Relaxed structures from a DFT study of Ti(NMe2)4 adsorbed on hydroxylated bixbyite Y2O3(111), with 3.1 bridging OH per nm²

They can include metastable forms and reference structures, such as a clean host or a free molecule. Learned potentials proposed many of the starting structures, and made any amorphous part.

A slab (C8H36N4O78TiY48), relaxed in r2SCAN+rVV10 with the first 49 atoms held:
175
Lattice="14.9658 0 0 -7.4829 12.9608 0 0 0 35" pbc="T T F"
H -1.825 3.313 5.002
H 5.525 9.718 5.001
H -3.696 12.884 5
H 0.259 6.599 5.153
H -1.896 9.438 5.152
H 1.629 9.884 5.155
O -1.912 3.443 5.949
O 5.454 9.578 5.948
O -3.539 12.895 5.947
O 0.044 6.606 6.089
O -1.782 9.615 6.089
O 1.737 9.692 6.09
O 3.625 6.319 6.573
O -3.821 6.657 6.573
O 0.195 12.936 6.573
O 10.947 0.073 6.771
O 9.253 3.142 6.771
O 2.075 3.438 6.77
O 5.58 3.372 6.772
O 7.615 6.438 6.772
O 9.425 9.44 6.77
Y -1.958 5.545 7.085
Y 3.656 8.487 7.086
Y -1.699 11.879 7.085
Y 3.739 2.058 7.239
Y 7.326 2.067 7.162
Y 11.31 2.204 7.24
Y 9.509 5.306 7.162
Y 5.612 5.577 7.162
Y 7.397 8.688 7.24
Y 1.765 5.472 7.426
Y -0.001 8.637 7.362
Y -3.624 8.691 7.426
Y 1.857 11.748 7.427
Y 0.221 2.395 7.503
Y -5.519 11.567 7.505
Y 5.295 11.95 7.504
O 1.839 0.818 7.775
O 13.335 1.179 7.775
O 7.274 10.954 7.776
O 5.481 0.798 8.087
O 11.531 4.343 8.086
O -0.264 4.528 8.118
O 5.435 7.81 8.087
O 3.69 10.464 8.118
O -3.429 10.92 8.118
O -1.657 7.545 8.301
O 1.773 7.75 8.301
O -0.12 10.617 8.302
O 7.582 2.297 9.325
O 5.7 5.228 9.318
O 9.173 5.378 9.31
O 11.01 1.917 9.499
O 3.65 2.453 9.488
O 7.782 8.581 9.473
O 2.059 5.156 9.643
O -4.038 8.597 9.634
O 0.231 2.15 9.723
O -5.743 11.684 9.727
O 5.505 12.078 9.724
O 1.983 12.162 9.659
Y 2.099 0.949 10.094
Y 13.092 1.341 10.098
Y 7.25 10.662 10.107
Y 5.628 1.339 10.209
Y 10.976 4.167 10.194
Y 5.839 7.416 10.187
Y 0.016 4.327 10.307
Y -3.749 10.783 10.307
Y 3.728 10.798 10.309
Y 7.485 4.304 10.383
Y 3.98 4.44 10.51
Y 1.868 7.309 10.528
Y 9.347 7.287 10.477
Y -2.105 7.671 10.526
Y 0.209 10.951 10.55
Y 9.104 1.207 10.569
O -0.22 6.487 10.901
O 1.961 9.539 10.907
O -1.762 9.895 10.9
O 4.012 0.016 10.975
O 12.944 3.477 10.977
O 5.492 9.453 11.006
O 7.182 0.063 11.241
O 11.311 6.176 11.186
O 3.93 6.713 11.175
O 9.26 3.379 11.44
O 7.407 6.341 11.37
O 5.82 3.212 11.461
O 13.191 0.849 12.327
O 1.63 1.116 12.334
O 7.617 10.984 12.348
O 0.296 4.129 12.507
O -4.085 10.652 12.499
O 3.799 11.166 12.49
O 3.439 4.296 12.622
O 9.482 7.843 12.581
O 9.454 0.833 12.73
O 1.629 7.489 12.844
O -1.844 7.783 12.838
O 0.165 10.621 12.883
Y -0.194 6.244 13.146
Y -2.015 9.987 13.128
Y -1.721 3.169 13.164
Y 2.186 9.687 13.153
Y 5.628 9.866 13.204
Y -3.898 12.899 13.158
Y 7.48 12.959 13.279
Y 3.631 6.476 13.398
Y -3.732 6.571 13.409
Y 7.649 6.604 13.514
Y 11.334 0.137 13.55
Y 1.94 3.081 13.568
Y 9.401 3.062 13.641
Y 5.4 3.412 13.634
Y 9.175 9.732 13.568
Y 0.076 12.786 13.585
O 5.68 5.603 13.8
O -1.998 12.116 13.769
O -2.056 5.19 13.874
O 9.384 5.284 13.945
O 4.008 8.601 13.873
O 11.411 2.345 13.975
O 3.797 1.95 14.087
O 7.282 8.689 14.098
O 7.338 2.212 14.258
O -0.042 2.032 14.554
O 2.121 11.703 14.636
O 5.737 11.921 14.563
O -5.699 11.985 14.553
O 1.8 5.241 14.678
O -3.873 8.755 14.676
H -0.29 2.058 15.482
H 5.835 11.699 15.493
H -5.564 12.195 15.481
H 1.707 5.37 15.626
H -3.72 8.761 15.625
H 2.02 11.519 15.573
H 5.119 0.995 15.759
H 9.71 0.649 15.896
H 11.149 1.662 16.099
H 3.984 4.495 16.061
H 7.639 4.842 16.062
H -2.318 12.248 16.078
N 7.058 0.227 16.191
N 5.907 3.641 16.157
H 11.003 3.962 16.239
H 6.133 5.738 16.152
Ti 7.375 2.234 16.281
N 9.327 2.692 16.26
C 5.605 0.241 16.391
C 10.128 1.486 16.462
C 6.644 4.843 16.528
H 4.018 2.798 16.557
H 9.488 4.763 16.649
C 4.547 3.748 16.651
C 10.055 3.844 16.783
H -0.14 11.246 16.966
C 0.138 12.29 17.185
H 1.227 12.349 17.218
H 5.35 0.414 17.444
H 10.19 1.174 17.515
H 6.778 4.924 17.617
H 4.502 4.088 17.695
H 10.293 3.737 17.85
H -0.223 12.524 18.197
N 7.292 2.28 18.288
H 5.182 2.233 18.428
H 9.348 2.278 18.765
C 6.065 2.275 19.057
C 8.376 2.243 19.242
H 6.024 1.41 19.742
H 5.985 3.173 19.694
H 8.34 1.333 19.867
H 8.321 3.096 19.94

A slab (C8H36N4O78TiY48), relaxed in r2SCAN+rVV10 with the first 49 atoms held:
175
Lattice="14.9658 0 0 -7.4829 12.9608 0 0 0 35" pbc="T T F"
H -1.825 3.313 5.002
H 5.525 9.718 5.001
H -3.696 12.884 5
H 0.259 6.599 5.153
H -1.896 9.438 5.152
H 1.629 9.884 5.155
O -1.912 3.443 5.949
O 5.454 9.578 5.948
O -3.539 12.895 5.947
O 0.044 6.606 6.089
O -1.782 9.615 6.089
O 1.737 9.692 6.09
O 3.625 6.319 6.573
O -3.821 6.657 6.573
O 0.195 12.936 6.573
O 10.947 0.073 6.771
O 9.253 3.142 6.771
O 2.075 3.438 6.77
O 5.58 3.372 6.772
O 7.615 6.438 6.772
O 9.425 9.44 6.77
Y -1.958 5.545 7.085
Y 3.656 8.487 7.086
Y -1.699 11.879 7.085
Y 3.739 2.058 7.239
Y 7.326 2.067 7.162
Y 11.31 2.204 7.24
Y 9.509 5.306 7.162
Y 5.612 5.577 7.162
Y 7.397 8.688 7.24
Y 1.765 5.472 7.426
Y -0.001 8.637 7.362
Y -3.624 8.691 7.426
Y 1.857 11.748 7.427
Y 0.221 2.395 7.503
Y -5.519 11.567 7.505
Y 5.295 11.95 7.504
O 1.839 0.818 7.775
O 13.335 1.179 7.775
O 7.274 10.954 7.776
O 5.481 0.798 8.087
O 11.531 4.343 8.086
O -0.264 4.528 8.118
O 5.435 7.81 8.087
O 3.69 10.464 8.118
O -3.429 10.92 8.118
O -1.657 7.545 8.301
O 1.773 7.75 8.301
O -0.12 10.617 8.302
O 7.557 2.323 9.31
O 5.685 5.242 9.324
O 9.162 5.405 9.318
O 11.027 1.926 9.471
O 3.639 2.459 9.495
O 7.783 8.568 9.487
O -4.045 8.597 9.646
O 1.985 12.153 9.633
O 0.227 2.15 9.725
O 2.058 5.157 9.657
O -5.734 11.682 9.725
O 5.508 12.087 9.727
Y 2.1 0.948 10.099
Y 13.094 1.346 10.106
Y 7.258 10.663 10.094
Y 5.608 1.365 10.194
Y 10.988 4.194 10.185
Y 5.833 7.412 10.208
Y 0.005 4.327 10.311
Y -3.742 10.78 10.311
Y 3.733 10.81 10.307
Y 7.468 4.322 10.389
Y 9.125 1.219 10.473
Y 1.894 7.295 10.546
Y 9.337 7.289 10.513
Y -2.089 7.684 10.53
Y 0.217 10.943 10.524
Y 3.98 4.457 10.558
O -0.204 6.489 10.91
O 1.971 9.53 10.899
O -1.752 9.905 10.902
O 4.024 0.01 10.985
O 12.925 3.473 11.006
O 5.493 9.473 10.972
O 7.181 0.069 11.182
O 11.332 6.197 11.178
O 3.947 6.697 11.241
O 5.778 3.243 11.435
O 9.276 3.371 11.366
O 7.352 6.312 11.464
O 13.188 0.868 12.347
O 1.626 1.109 12.327
O 7.635 10.989 12.332
O 0.284 4.091 12.495
O -4.047 10.639 12.517
O 3.787 11.164 12.5
O 9.541 0.822 12.575
O 9.481 7.834 12.619
O 3.481 4.34 12.712
O 0.186 10.661 12.836
O 1.637 7.492 12.883
O -1.812 7.806 12.852
Y 2.178 9.701 13.123
Y -1.968 10.009 13.142
Y -1.754 3.151 13.205
Y -0.187 6.22 13.155
Y 5.643 9.886 13.153
Y -3.878 12.87 13.174
Y 0.002 0 13.279
Y -3.697 6.577 13.407
Y 0.082 12.906 13.404
Y 9.38 3.034 13.508
Y 3.574 6.485 13.546
Y 11.327 0.145 13.568
Y 1.934 3.075 13.557
Y 5.425 3.281 13.65
Y 9.186 9.735 13.576
Y 7.735 6.585 13.651
O 4.017 8.611 13.737
O 9.49 5.238 13.803
O 7.373 2.19 13.92
O -2.038 5.187 13.877
O -1.953 12.151 13.872
O 3.785 1.908 14.015
O 11.368 2.306 14.098
O 7.279 8.705 14.093
O 5.725 5.49 14.262
O -0.033 2.03 14.562
O 1.65 5.249 14.645
O 5.747 11.898 14.552
O -5.701 11.98 14.555
O -3.889 8.735 14.701
O 2.038 11.935 14.676
H -0.272 2.05 15.492
H 5.866 11.675 15.479
H -5.558 12.186 15.482
H 1.518 5.405 15.583
H -3.729 8.755 15.648
H 1.965 11.8 15.624
H 5.788 8.174 15.702
H 5.426 1.41 16.01
H 7.891 4.003 16.049
H 4.242 8.929 15.996
N 5.204 3.494 16.212
H 3.259 4.314 16.211
H 9.383 4.92 16.163
N 7.631 6.1 16.169
H 3.324 2.556 16.279
Ti 5.696 5.461 16.3
N 4.251 6.84 16.298
C 4.914 8.144 16.358
H 6.898 2.252 16.49
C 8.35 4.88 16.529
H 2.231 7.425 16.495
C 5.817 2.234 16.624
C 3.811 3.473 16.641
H 7.644 8.127 16.729
H 9.211 7.318 16.837
C 8.129 7.187 16.995
C 3.016 6.89 17.057
H 2.649 5.891 17.299
H 5.226 8.405 17.38
H 8.361 4.713 17.613
H 5.587 1.998 17.672
H 3.716 3.52 17.737
H 3.132 7.423 18.009
H 7.97 6.992 18.067
N 5.738 5.396 18.31
H 6.707 3.521 18.435
H 4.995 7.313 18.798
C 6.274 4.286 19.07
C 5.338 6.399 19.27
H 5.5 3.809 19.696
H 7.063 4.622 19.764
H 4.526 6.034 19.922
H 6.171 6.67 19.94

A slab (C8H36N4O78TiY48), relaxed in r2SCAN+rVV10 with the first 49 atoms held:
175
Lattice="14.9658 0 0 -7.4829 12.9608 0 0 0 35" pbc="T T F"
H -1.825 3.313 5.002
H 5.525 9.718 5.001
H -3.696 12.884 5
H 0.259 6.599 5.153
H -1.896 9.438 5.152
H 1.629 9.884 5.155
O -1.912 3.443 5.949
O 5.454 9.578 5.948
O -3.539 12.895 5.947
O 0.044 6.606 6.089
O -1.782 9.615 6.089
O 1.737 9.692 6.09
O 3.625 6.319 6.573
O -3.821 6.657 6.573
O 0.195 12.936 6.573
O 10.947 0.073 6.771
O 9.253 3.142 6.771
O 2.075 3.438 6.77
O 5.58 3.372 6.772
O 7.615 6.438 6.772
O 9.425 9.44 6.77
Y -1.958 5.545 7.085
Y 3.656 8.487 7.086
Y -1.699 11.879 7.085
Y 3.739 2.058 7.239
Y 7.326 2.067 7.162
Y 11.31 2.204 7.24
Y 9.509 5.306 7.162
Y 5.612 5.577 7.162
Y 7.397 8.688 7.24
Y 1.765 5.472 7.426
Y -0.001 8.637 7.362
Y -3.624 8.691 7.426
Y 1.857 11.748 7.427
Y 0.221 2.395 7.503
Y -5.519 11.567 7.505
Y 5.295 11.95 7.504
O 1.839 0.818 7.775
O 13.335 1.179 7.775
O 7.274 10.954 7.776
O 5.481 0.798 8.087
O 11.531 4.343 8.086
O -0.264 4.528 8.118
O 5.435 7.81 8.087
O 3.69 10.464 8.118
O -3.429 10.92 8.118
O -1.657 7.545 8.301
O 1.773 7.75 8.301
O -0.12 10.617 8.302
O 7.589 2.337 9.31
O 5.726 5.244 9.304
O 9.158 5.406 9.307
O 11.02 1.934 9.482
O 3.635 2.421 9.478
O 7.786 8.582 9.49
O 2.043 5.141 9.634
O 2.012 12.177 9.638
O 0.233 2.152 9.745
O -4.051 8.618 9.656
O 5.489 12.08 9.734
O -5.724 11.663 9.752
Y 2.1 0.934 10.127
Y 13.095 1.344 10.106
Y 7.232 10.671 10.084
Y 5.618 1.337 10.189
Y 10.981 4.174 10.183
Y 5.844 7.417 10.183
Y 0.005 4.346 10.354
Y 7.485 4.315 10.381
Y -3.704 10.774 10.362
Y 3.703 10.789 10.35
Y 9.129 1.236 10.501
Y 3.981 4.429 10.466
Y 1.9 7.265 10.512
Y 9.349 7.287 10.499
Y -2.118 7.686 10.515
Y 0.261 10.963 10.494
O -0.245 6.523 10.942
O 1.96 9.48 10.903
O -1.693 9.891 10.91
O 12.934 3.473 11.002
O 5.468 9.461 11.003
O -3.446 12.953 11.047
O 7.202 0.097 11.144
O 11.287 6.169 11.116
O 3.99 6.663 11.16
O 5.774 3.23 11.365
O 7.408 6.345 11.423
O 9.272 3.474 11.492
O 13.184 0.859 12.343
O 7.592 10.999 12.312
O 1.638 1.08 12.362
O 9.552 0.868 12.595
O 0.293 4.161 12.561
O 3.452 4.243 12.565
O -3.994 10.544 12.623
O 3.701 11.111 12.572
O 1.739 7.317 12.731
O 9.49 7.791 12.687
O 0.299 10.788 12.71
O -2.03 7.798 12.812
Y -1.722 3.149 13.189
Y -0.213 6.398 13.215
Y 2.039 9.497 13.205
Y 5.505 9.86 13.202
Y -1.686 9.98 13.168
Y 14.95 0.016 13.295
Y -3.829 12.836 13.251
Y 3.665 6.381 13.402
Y -3.688 6.489 13.353
Y 9.047 9.795 13.429
Y 0.1 12.915 13.399
Y 5.424 3.293 13.515
Y 11.306 0.132 13.592
Y 1.955 3.079 13.575
Y 7.595 6.622 13.554
Y 9.323 2.936 13.662
O 7.284 2.14 13.793
O -2.037 5.18 13.849
O 5.745 5.466 13.921
O 3.971 8.529 13.89
O -1.903 12.088 13.893
O 7.204 8.68 14.027
O 3.812 1.917 14.09
O 11.389 2.323 14.099
O 9.388 5.286 14.31
O 0.055 8.657 14.455
O -0.043 2.02 14.57
O -5.733 11.914 14.552
O 5.736 11.889 14.561
O 2.024 5.164 14.751
O 1.977 12.178 14.774
H -4.272 9.256 15.33
H 0.017 8.655 15.415
H -0.304 2.062 15.494
H 9.18 8.263 15.511
H 5.832 11.684 15.495
H -5.625 12.067 15.495
H 1.949 5.311 15.696
N -3.979 7.171 15.68
H 1.894 12.009 15.715
H 6.948 4.101 15.909
H -2.119 4.449 15.867
C -4.748 8.382 15.851
H 6.715 6.072 16.003
H -2.237 8.332 16.028
H -2.007 6.581 16.115
N 8.904 3.348 16.197
Ti 9.781 5.242 16.174
H 7.02 2.378 16.279
C -2.707 7.383 16.349
H 9.065 1.259 16.452
C 7.478 3.351 16.503
H 10.574 2.164 16.673
H 6.995 7.676 16.706
C 9.498 2.193 16.849
C -2.361 4.185 16.897
C 7.111 6.596 16.878
H -4.814 8.714 16.9
H 12.702 3.09 17.014
N 11.273 4.619 17.228
N 8.484 6.249 17.171
H -2.805 7.439 17.447
H 7.291 3.584 17.565
H -1.613 4.646 17.564
H 6.445 6.322 17.712
H 9.313 2.179 17.936
C 8.904 6.866 18.414
H 8.651 7.935 18.423
C 10.956 4.325 18.61
H 9.983 6.784 18.556
H 9.888 4.448 18.813
H 11.214 3.288 18.865
H 11.509 4.98 19.301
H 8.406 6.408 19.282

A slab (C8H36N4O78TiY48), relaxed in r2SCAN+rVV10 with the first 49 atoms held:
175
Lattice="14.9658 0 0 -7.4829 12.9608 0 0 0 35" pbc="T T F"
H -1.825 3.313 5.002
H 5.525 9.718 5.001
H -3.696 12.884 5
H 0.259 6.599 5.153
H -1.896 9.438 5.152
H 1.629 9.884 5.155
O -1.912 3.443 5.949
O 5.454 9.578 5.948
O -3.539 12.895 5.947
O 0.044 6.606 6.089
O -1.782 9.615 6.089
O 1.737 9.692 6.09
O 3.625 6.319 6.573
O -3.821 6.657 6.573
O 0.195 12.936 6.573
O 10.947 0.073 6.771
O 9.253 3.142 6.771
O 2.075 3.438 6.77
O 5.58 3.372 6.772
O 7.615 6.438 6.772
O 9.425 9.44 6.77
Y -1.958 5.545 7.085
Y 3.656 8.487 7.086
Y -1.699 11.879 7.085
Y 3.739 2.058 7.239
Y 7.326 2.067 7.162
Y 11.31 2.204 7.24
Y 9.509 5.306 7.162
Y 5.612 5.577 7.162
Y 7.397 8.688 7.24
Y 1.765 5.472 7.426
Y -0.001 8.637 7.362
Y -3.624 8.691 7.426
Y 1.857 11.748 7.427
Y 0.221 2.395 7.503
Y -5.519 11.567 7.505
Y 5.295 11.95 7.504
O 1.839 0.818 7.775
O 13.335 1.179 7.775
O 7.274 10.954 7.776
O 5.481 0.798 8.087
O 11.531 4.343 8.086
O -0.264 4.528 8.118
O 5.435 7.81 8.087
O 3.69 10.464 8.118
O -3.429 10.92 8.118
O -1.657 7.545 8.301
O 1.773 7.75 8.301
O -0.12 10.617 8.302
O 7.559 2.32 9.298
O 5.692 5.246 9.311
O 9.178 5.399 9.301
O 11.027 1.929 9.469
O 3.635 2.449 9.487
O 7.78 8.59 9.482
O 2.064 5.163 9.648
O -4.026 8.609 9.642
O 1.99 12.142 9.641
O 0.233 2.153 9.728
O -5.745 11.678 9.739
O 5.489 12.073 9.74
Y 2.095 0.944 10.111
Y 13.097 1.346 10.104
Y 7.243 10.665 10.109
Y 5.607 1.337 10.185
Y 10.995 4.191 10.185
Y 5.841 7.415 10.194
Y 0.009 4.334 10.313
Y 7.481 4.315 10.344
Y -3.742 10.789 10.322
Y 3.705 10.786 10.335
Y 9.125 1.219 10.455
Y 3.978 4.454 10.515
Y 9.359 7.297 10.473
Y -2.081 7.687 10.54
Y 0.221 10.932 10.537
Y 1.919 7.296 10.563
O -0.191 6.5 10.924
O 1.942 9.514 10.925
O -1.754 9.914 10.924
O 4.017 0.016 11.01
O 12.933 3.477 10.991
O 5.473 9.454 11.034
O 7.181 0.06 11.173
O 11.334 6.193 11.181
O 3.987 6.71 11.251
O 5.781 3.222 11.384
O 9.266 3.401 11.375
O 7.415 6.329 11.359
O 13.198 0.875 12.325
O 1.624 1.071 12.347
O 7.582 10.955 12.368
O 9.538 0.848 12.526
O 0.276 4.101 12.496
O -4.067 10.645 12.53
O 3.436 4.291 12.628
O 9.489 7.828 12.58
O 3.723 11.067 12.566
O 1.736 7.444 12.867
O -1.818 7.807 12.854
O 0.191 10.657 12.885
Y -1.75 3.158 13.194
Y -0.17 6.224 13.159
Y 2.102 9.657 13.231
Y 5.627 9.893 13.205
Y -1.983 10.016 13.159
Y -3.883 12.886 13.217
Y 7.456 12.943 13.316
Y -3.71 6.574 13.416
Y 0.086 12.934 13.412
Y 11.316 0.165 13.531
Y 1.929 3.04 13.545
Y 9.365 3.045 13.523
Y 5.456 3.292 13.528
Y 7.677 6.533 13.494
Y 3.652 6.342 13.561
Y 9.171 9.708 13.562
O 5.754 5.45 13.838
O 7.355 2.194 13.915
O -2.034 5.2 13.864
O 9.426 5.253 13.91
O -1.954 12.153 13.864
O 7.239 8.624 14.045
O 3.797 1.949 14.087
O 11.363 2.325 14.058
O 3.978 8.672 14.274
O 5.711 11.925 14.483
O -0.053 2.024 14.556
O 1.724 5.139 14.632
O -5.707 11.952 14.562
O -3.911 8.718 14.695
O 2.012 12.25 14.694
H -0.111 8.36 14.894
H 1.196 7.202 15.261
H 5.437 11.448 15.292
H -0.295 2.038 15.485
H -5.604 12.134 15.5
H 1.71 5.188 15.59
C 0.673 8.084 15.631
H -3.747 8.734 15.642
H 1.935 12.044 15.625
H 5.934 7.455 15.704
N 1.601 9.181 15.86
H 0.159 10.737 15.967
N 3.995 6.741 16.143
H 6.758 9.271 16.138
Ti 3.562 8.74 16.234
H 5.889 5.808 16.319
C 5.433 6.8 16.422
H 0.124 7.804 16.542
C 0.882 10.207 16.606
N 4.92 10.187 16.63
H 6.894 10.939 16.69
C 6.35 9.993 16.845
H 3.606 4.791 16.855
H 1.563 10.937 17.043
C 3.395 5.841 17.114
H 2.31 5.971 17.167
H 4.993 12.228 17.188
H 3.396 11.489 17.299
H 5.636 7.159 17.445
H 0.321 9.776 17.445
C 4.459 11.3 17.449
H 6.59 9.669 17.87
H 3.775 6.012 18.13
H 1.164 7.927 18.096
N 3.163 8.597 18.199
H 4.614 11.13 18.523
C 1.945 8.133 18.822
H 5.128 8.996 18.857
C 4.166 8.668 19.24
H 2.107 7.206 19.396
H 1.552 8.873 19.539
H 4.318 7.688 19.723
H 3.866 9.36 20.044
